Relaxed structures: Im-3m Na(110) on P4/mcc TaTe4(100)

11 cells of Na(110) on 3 of TaTe4(100), with [1-13] along [001]; the film is strained by +0.2% and −1.0% in the plane and +0.7% along its normal. The learned potential PET-MAD placed the film on the substrate, for up to three pairs of terminations. DFT then relaxed up to 6 Å on each side of the interface, with the rest of the substrate held and the rest of the film rigid, and the same atoms of each slab alone.

The interface (Na44Ta12Te48), relaxed in r2SCAN+rVV10:
104
Lattice="0 6.8657 0 -19.655 0 0 0 0 35.84" pbc="T T F"
Te -13.731 0.004 6.981
Te -7.179 0.004 6.981
Te -0.628 0.004 6.981
Te -19.029 3.436 6.983
Te -12.477 3.436 6.983
Te -5.926 3.436 6.983
Te -17.57 0.003 8.093
Te -11.018 0.003 8.093
Te -4.467 0.003 8.093
Te -15.192 3.438 8.089
Te -8.64 3.438 8.089
Te -2.089 3.438 8.089
Ta -13.105 1.724 9.187
Ta -6.553 1.724 9.187
Ta -0.001 1.724 9.187
Ta -13.106 5.157 9.185
Ta -6.555 5.157 9.185
Ta -0.003 5.157 9.185
Te -15.257 0.005 10.062
Te -8.705 0.005 10.062
Te -2.153 0.005 10.062
Te -17.503 3.44 10.058
Te -10.952 3.44 10.058
Te -4.4 3.44 10.058
Te -18.631 0.003 11.286
Te -12.08 0.003 11.286
Te -5.528 0.003 11.286
Te -14.131 3.436 11.288
Te -7.579 3.436 11.288
Te -1.028 3.436 11.288
Te -5.603 3.417 13.511
Te -14.043 6.855 13.501
Te -0.877 0.01 13.611
Te -18.796 3.44 13.618
Te -12.296 3.425 13.581
Te -7.342 6.847 13.594
Te -8.721 3.417 14.688
Te -10.929 6.85 14.678
Te -17.583 0.014 14.776
Te -15.073 3.428 14.764
Te -2.034 3.433 14.81
Te -4.579 6.848 14.781
Ta -13.084 1.496 15.722
Ta -6.561 1.915 15.737
Ta -6.558 4.906 15.745
Ta -13.093 5.35 15.73
Ta -19.642 1.692 15.808
Ta -19.647 5.194 15.795
Te -8.624 0.004 16.505
Te -11.031 3.4 16.511
Te -15.299 0.038 16.623
Te -2.186 0.026 16.613
Te -17.46 3.441 16.573
Te -4.338 3.378 16.654
Te -13.84 3.397 17.918
Te -5.841 6.841 17.909
Te -7.402 3.416 18.128
Te -0.728 3.476 18.081
Te -18.861 6.819 18.097
Te -12.248 6.826 18.103
Na -9.802 5.142 18.706
Na -3.343 5.142 18.932
Na -16.203 5.226 18.948
Na -9.831 1.697 18.962
Na -17.621 2.229 19.506
Na -1.68 1.187 19.682
Na -5.212 2.226 19.83
Na -14.129 1.226 20.059
Na -12.682 4.682 20.363
Na -6.882 5.53 20.381
Na -19.567 5.099 20.497
Na -2.662 3.777 22.705
Na -16.866 6.472 22.721
Na -7.964 1.394 22.756
Na -9.761 5.164 22.846
Na -4.364 0.537 22.862
Na -11.528 2.066 22.852
Na -15.171 2.89 22.92
Na -18.665 3.159 23.118
Na -0.89 0.14 23.169
Na -6.1 4.309 23.284
Na -13.39 5.977 23.275
Na -10.671 0.131 26.001
Na -14.244 0.755 26.001
Na -17.818 1.379 26.001
Na -1.737 2.004 26.001
Na -5.31 2.628 26.001
Na -8.884 3.252 26.001
Na -12.458 3.876 26.001
Na -16.031 4.5 26.001
Na -19.605 5.124 26.001
Na -3.524 5.748 26.001
Na -7.097 6.373 26.001
Na -0.843 0.135 28.977
Na -4.417 0.759 28.977
Na -7.99 1.383 28.977
Na -11.564 2.008 28.977
Na -15.138 2.632 28.977
Na -18.711 3.256 28.977
Na -2.63 3.88 28.977
Na -6.204 4.504 28.977
Na -9.777 5.128 28.977
Na -13.351 5.753 28.977
Na -16.925 6.377 28.977

The strained slab of Im-3m Na(110) alone (Na44), relaxed in r2SCAN+rVV10:
44
Lattice="0 6.8657 0 -19.655 0 0 0 0 22.4" pbc="T T F"
Na -10.84 0.095 6.822
Na -14.436 0.711 6.814
Na -17.992 1.328 6.797
Na -1.827 1.91 6.818
Na -5.388 2.557 6.799
Na -8.98 3.18 6.807
Na -12.572 3.806 6.811
Na -16.167 4.423 6.8
Na -0.072 5.045 6.811
Na -3.647 5.696 6.831
Na -7.24 6.328 6.806
Na -0.954 0.064 9.699
Na -4.516 0.715 9.693
Na -8.076 1.347 9.688
Na -11.65 1.986 9.701
Na -15.222 2.6 9.687
Na -18.803 3.187 9.69
Na -2.705 3.807 9.677
Na -6.281 4.456 9.669
Na -9.858 5.098 9.662
Na -13.446 5.722 9.669
Na -17.029 6.33 9.656
Na -10.68 0.119 12.669
Na -14.254 0.743 12.669
Na -17.827 1.367 12.669
Na -1.746 1.992 12.669
Na -5.319 2.616 12.669
Na -8.893 3.24 12.669
Na -12.467 3.864 12.669
Na -16.04 4.488 12.669
Na -19.614 5.112 12.669
Na -3.533 5.736 12.669
Na -7.106 6.361 12.669
Na -0.852 0.123 15.645
Na -4.426 0.747 15.645
Na -8 1.371 15.645
Na -11.573 1.996 15.645
Na -15.147 2.62 15.645
Na -18.72 3.244 15.645
Na -2.639 3.868 15.645
Na -6.213 4.492 15.645
Na -9.786 5.116 15.645
Na -13.36 5.74 15.645
Na -16.934 6.365 15.645
